Relaxed structures: Pnma BaCO3(100) on Fd-3m Si(111)

2 cells of BaCO3(100) on 7 of Si(111), with [01-1] along [2-31]; the film is strained by −1.3% and −4.6% in the plane and +4.8% along its normal. The learned potential PET-MAD placed the film on the substrate, for up to three pairs of terminations. DFT then relaxed up to 6 Å on each side of the interface, with the rest of the substrate held and the rest of the film rigid, and the same atoms of each slab alone.

The interface (24 Ba, 24 C, 7 H, 72 O and 112 Si atoms), relaxed in r2SCAN+rVV10:
239
Lattice="-1.9202 9.9774 0 -7.6806 -6.6516 0 0 0 60.48" pbc="T T F"
H -5.749 -3.32 7.674
H -7.669 0.006 7.674
H -3.829 0.006 7.674
H -9.589 3.332 7.674
H -5.749 3.332 7.674
H -1.909 3.332 7.674
H -3.829 6.657 7.674
Si -5.752 -3.322 9.168
Si -7.672 0.004 9.168
Si -3.832 0.004 9.168
Si -9.592 3.33 9.168
Si -5.752 3.33 9.168
Si -1.911 3.33 9.168
Si -3.832 6.655 9.168
Si -7.673 -2.215 9.924
Si -3.833 -2.215 9.924
Si -5.753 1.111 9.924
Si -1.913 1.111 9.924
Si -7.673 4.437 9.924
Si -3.833 4.437 9.924
Si -1.912 7.763 9.924
Si -7.671 -2.214 12.273
Si -3.831 -2.214 12.273
Si -5.751 1.112 12.273
Si -1.911 1.112 12.273
Si -7.671 4.438 12.273
Si -3.831 4.438 12.273
Si -1.911 7.764 12.273
Si -7.671 -4.431 13.052
Si -5.751 -1.106 13.052
Si -1.911 -1.106 13.052
Si -7.671 2.22 13.052
Si -3.831 2.22 13.052
Si -5.751 5.546 13.052
Si -1.91 5.546 13.052
Si -7.681 -4.434 15.399
Si -5.76 -1.109 15.399
Si -1.92 -1.109 15.399
Si -7.681 2.217 15.399
Si -3.84 2.217 15.399
Si -5.76 5.543 15.399
Si -1.92 5.543 15.399
Si -5.76 -3.326 16.183
Si -7.681 0 16.183
Si -3.84 0 16.183
Si 0 0 16.183
Si -5.76 3.326 16.183
Si -1.92 3.326 16.183
Si -3.84 6.652 16.183
Si -5.76 -3.326 18.535
Si -7.681 0 18.535
Si -3.84 0 18.535
Si 0 0 18.535
Si -5.76 3.326 18.535
Si -1.92 3.326 18.535
Si -3.84 6.652 18.535
Si -7.681 -2.217 19.319
Si -3.84 -2.217 19.319
Si -5.76 1.109 19.319
Si -1.92 1.109 19.319
Si -7.681 4.434 19.319
Si -3.84 4.434 19.319
Si -1.92 7.76 19.319
Si -7.681 -2.217 21.67
Si -3.84 -2.217 21.67
Si -5.76 1.109 21.67
Si -1.92 1.109 21.67
Si -7.681 4.434 21.67
Si -3.84 4.434 21.67
Si -1.92 7.76 21.67
Si -7.681 -4.434 22.454
Si -5.76 -1.109 22.454
Si -1.92 -1.109 22.454
Si -7.681 2.217 22.454
Si -3.84 2.217 22.454
Si -5.76 5.543 22.454
Si -1.92 5.543 22.454
Si -7.681 -4.434 24.806
Si -5.76 -1.109 24.806
Si -1.92 -1.109 24.806
Si -7.681 2.217 24.806
Si -3.84 2.217 24.806
Si -5.76 5.543 24.806
Si -1.92 5.543 24.806
Si -5.76 -3.326 25.59
Si -7.681 0 25.59
Si -3.84 0 25.59
Si 0 0 25.59
Si -5.76 3.326 25.59
Si -1.92 3.326 25.59
Si -3.84 6.652 25.59
Si -7.725 -0.021 27.92
Si -3.816 -0.04 27.914
Si -5.749 3.355 27.933
Si -5.76 -3.296 27.966
Si -0.009 0.008 27.975
Si -1.922 3.341 27.969
Si -3.841 6.664 27.964
Si -5.762 1.08 28.504
Si -1.949 1.12 28.747
Si -7.68 4.457 28.712
Si -7.687 -2.214 28.795
Si -3.833 -2.218 28.802
Si -3.836 4.455 28.771
Si -1.916 7.766 28.79
Si -5.782 0.933 30.776
Si -1.992 1.157 31.143
Si -7.623 4.539 31.074
Si -3.881 4.584 31.14
Si -3.918 -2.223 31.186
Si -7.706 -2.106 31.197
Si -1.897 7.676 31.189
Si -7.552 2.239 31.533
Si -4.066 2.281 31.585
Si -7.693 -4.386 31.684
Si -1.922 -1.117 31.819
Si -5.775 -1.046 32.097
Si -5.791 5.592 32.143
Si -1.949 5.504 32.226
O -6.993 2.184 33.242
O -4.684 2.201 33.296
O -1.843 -1.051 33.599
C -5.852 1.892 33.804
C -1.262 0.048 34.175
O -0.021 0.022 34.365
O -2.041 0.974 34.519
O -5.888 1.47 34.983
Ba -7.712 -3.898 35.075
Ba -4.12 -0.596 35.234
Ba -8.668 0.993 35.187
Ba -4.755 4.441 35.208
O -7.168 5.295 36.24
C -4.859 -3.457 36.331
O -8.363 -1.497 36.326
O -2.36 3.689 36.294
O -5.523 6.805 36.305
O -5.727 -2.51 36.396
C -1.941 4.906 36.353
O -2.791 5.875 36.386
O -2.282 -0.268 37.303
C -1.018 -0.017 37.292
O -2.096 8.982 37.288
O -0.594 1.2 37.356
O -4.988 0.67 37.507
O -7.092 1.404 37.486
C -5.829 1.647 37.469
O -5.4 2.866 37.469
Ba -6.803 -1.155 38.537
Ba -2.931 2.155 38.529
Ba -7.774 3.833 38.529
Ba -3.914 7.191 38.499
O -6.126 -3.617 39.647
O -4.475 -2.106 39.609
O -3.246 4.697 39.647
O -1.597 6.21 39.609
C -4.869 -3.333 39.652
O -1.113 4.034 39.652
C -1.988 4.981 39.652
O -5.914 5.697 39.652
O -7.497 -6.466 40.695
C -1.074 -0.099 40.693
O -6.26 0.328 40.745
O -1.949 0.848 40.692
C -5.874 1.563 40.693
O -4.617 1.848 40.695
O -6.749 2.511 40.692
O -3.38 8.642 40.745
Ba -7.777 -3.944 41.785
Ba -3.939 -0.618 41.846
Ba -8.74 1.045 41.846
Ba -4.897 4.371 41.785
C -4.913 -3.425 42.939
O -3.656 -3.14 42.936
O -5.79 -2.478 42.939
O -8.457 -1.477 42.936
O -2.418 3.654 42.889
C -2.033 4.89 42.939
O -7.218 5.317 42.889
O -2.909 5.837 42.939
O -2.287 -0.292 43.987
C -1.03 -0.007 43.981
O -4.955 0.71 43.978
O -0.645 1.229 44.03
O -7.088 1.371 43.987
C -5.831 1.656 43.981
O -5.445 2.892 44.03
O -2.074 9.024 43.978
Ba -6.805 -1.151 45.073
Ba -2.966 2.176 45.131
Ba -7.766 3.839 45.131
Ba -3.924 7.164 45.073
O -6.126 -3.617 46.219
C -4.869 -3.333 46.225
O -4.483 -2.097 46.177
O -1.113 4.034 46.225
O -3.246 4.697 46.219
C -1.988 4.981 46.225
O -5.914 5.697 46.225
O -1.603 6.217 46.177
O -7.497 -6.466 47.267
C -1.074 -0.099 47.265
O -6.26 0.328 47.317
O -1.949 0.848 47.265
C -5.874 1.563 47.265
O -4.617 1.848 47.267
O -6.749 2.511 47.265
O -3.38 8.642 47.317
Ba -7.785 -3.944 48.353
Ba -3.939 -0.628 48.446
Ba -8.74 1.035 48.446
Ba -4.905 4.371 48.353
C -4.915 -3.42 49.499
O -5.762 -2.458 49.488
O -8.456 -1.519 49.492
O -2.458 3.669 49.454
C -2.035 4.894 49.499
O -7.258 5.332 49.454
O -2.881 5.856 49.488
O -5.576 6.795 49.492
C -1.058 -0.033 50.608
O -5.012 0.668 50.621
O -0.636 1.192 50.61
C -5.859 1.629 50.608
O -5.436 2.855 50.61
O -2.132 8.982 50.621
O -2.317 -0.27 50.654
O -7.117 1.393 50.654
Ba -2.959 2.249 51.631
Ba -7.759 3.912 51.631
Ba -6.847 -1.255 51.728
Ba -3.967 7.059 51.728
O -1.185 3.94 52.611
O -5.985 5.603 52.611
O -6.162 -3.643 52.652
C -4.899 -3.396 52.685
O -4.473 -2.177 52.704
O -3.282 4.672 52.652
C -2.019 4.919 52.685
O -1.593 6.137 52.704

The strained slab of Pnma BaCO3(100) alone (24 Ba, 24 C and 72 O atoms), relaxed in r2SCAN+rVV10:
120
Lattice="-1.9202 9.9774 0 -7.6806 -6.6516 0 0 0 32" pbc="T T F"
O -7.488 -6.426 6.849
O -1.493 -1.247 6.77
C -1.071 -0.027 6.792
O -6.293 0.416 6.77
O -1.91 0.952 6.835
C -5.872 1.636 6.792
O -4.608 1.888 6.849
O -6.711 2.615 6.835
Ba -3.922 -0.497 7.749
Ba -8.722 1.166 7.749
Ba -7.829 -4 7.828
Ba -4.949 4.314 7.828
O -3.666 -3.149 8.842
O -5.774 -2.419 8.837
O -8.467 -1.486 8.842
O -2.894 5.896 8.837
O -5.352 -4.609 8.861
C -4.928 -3.383 8.867
O -2.472 3.706 8.861
C -2.047 4.932 8.867
O -2.314 -0.229 9.972
C -1.053 0.01 9.965
O -5.007 0.709 9.981
O -0.631 1.237 10.006
O -7.114 1.434 9.972
C -5.853 1.673 9.965
O -5.431 2.899 10.006
O -2.127 9.023 9.981
Ba -6.833 -1.127 11.015
Ba -3.953 7.187 11.015
Ba -2.987 2.191 11.109
Ba -7.787 3.854 11.109
O -4.507 -2.087 12.143
O -1.627 6.228 12.143
O -6.156 -3.598 12.191
C -4.899 -3.314 12.197
O -1.143 4.053 12.197
O -3.275 4.716 12.191
C -2.018 5 12.197
O -5.944 5.716 12.197
O -7.527 -6.447 13.239
C -1.104 -0.081 13.237
O -1.978 0.867 13.236
C -5.904 1.582 13.237
O -4.647 1.867 13.239
O -6.779 2.53 13.236
O -6.29 0.346 13.289
O -3.409 8.661 13.289
Ba -7.807 -3.925 14.329
Ba -4.927 4.39 14.329
Ba -3.969 -0.599 14.39
Ba -8.769 1.064 14.39
O -2.448 3.673 15.433
O -7.248 5.336 15.433
C -4.943 -3.406 15.483
O -3.686 -3.121 15.48
O -5.819 -2.459 15.483
O -8.486 -1.459 15.48
C -2.063 4.909 15.483
O -2.939 5.856 15.483
O -2.317 -0.273 16.531
C -1.06 0.012 16.526
O -4.984 0.729 16.523
O -7.118 1.39 16.531
C -5.861 1.675 16.526
O -2.104 9.043 16.523
O -0.675 1.248 16.574
O -5.475 2.911 16.574
Ba -6.834 -1.132 17.617
Ba -3.954 7.183 17.617
Ba -2.995 2.195 17.675
Ba -7.796 3.858 17.675
O -4.513 -2.078 18.721
O -1.633 6.236 18.721
O -6.156 -3.598 18.764
C -4.899 -3.314 18.769
O -1.143 4.053 18.769
O -3.275 4.716 18.764
C -2.018 5 18.769
O -5.944 5.716 18.769
O -7.527 -6.447 19.811
C -1.104 -0.081 19.809
O -1.978 0.867 19.809
C -5.904 1.582 19.809
O -4.647 1.867 19.811
O -6.779 2.53 19.809
O -6.29 0.346 19.861
O -3.409 8.661 19.861
Ba -7.815 -3.925 20.897
Ba -4.935 4.39 20.897
Ba -3.969 -0.609 20.99
Ba -8.769 1.054 20.99
O -5.368 -4.627 21.998
C -4.945 -3.402 22.043
O -3.686 -3.163 22.036
O -5.792 -2.439 22.032
O -8.486 -1.5 22.036
O -2.488 3.688 21.998
C -2.065 4.913 22.043
O -2.911 5.875 22.032
O -2.347 -0.251 23.198
C -1.088 -0.014 23.152
O -5.042 0.687 23.166
O -0.666 1.211 23.154
O -7.147 1.412 23.198
C -5.889 1.648 23.152
O -5.466 2.873 23.154
O -2.162 9.001 23.166
Ba -2.989 2.268 24.175
Ba -7.789 3.931 24.175
Ba -6.877 -1.236 24.273
Ba -3.997 7.078 24.273
O -6.192 -3.624 25.197
C -4.929 -3.377 25.23
O -4.503 -2.158 25.248
O -1.215 3.959 25.155
O -3.312 4.69 25.197
C -2.049 4.937 25.23
O -6.015 5.622 25.155
O -1.622 6.156 25.248
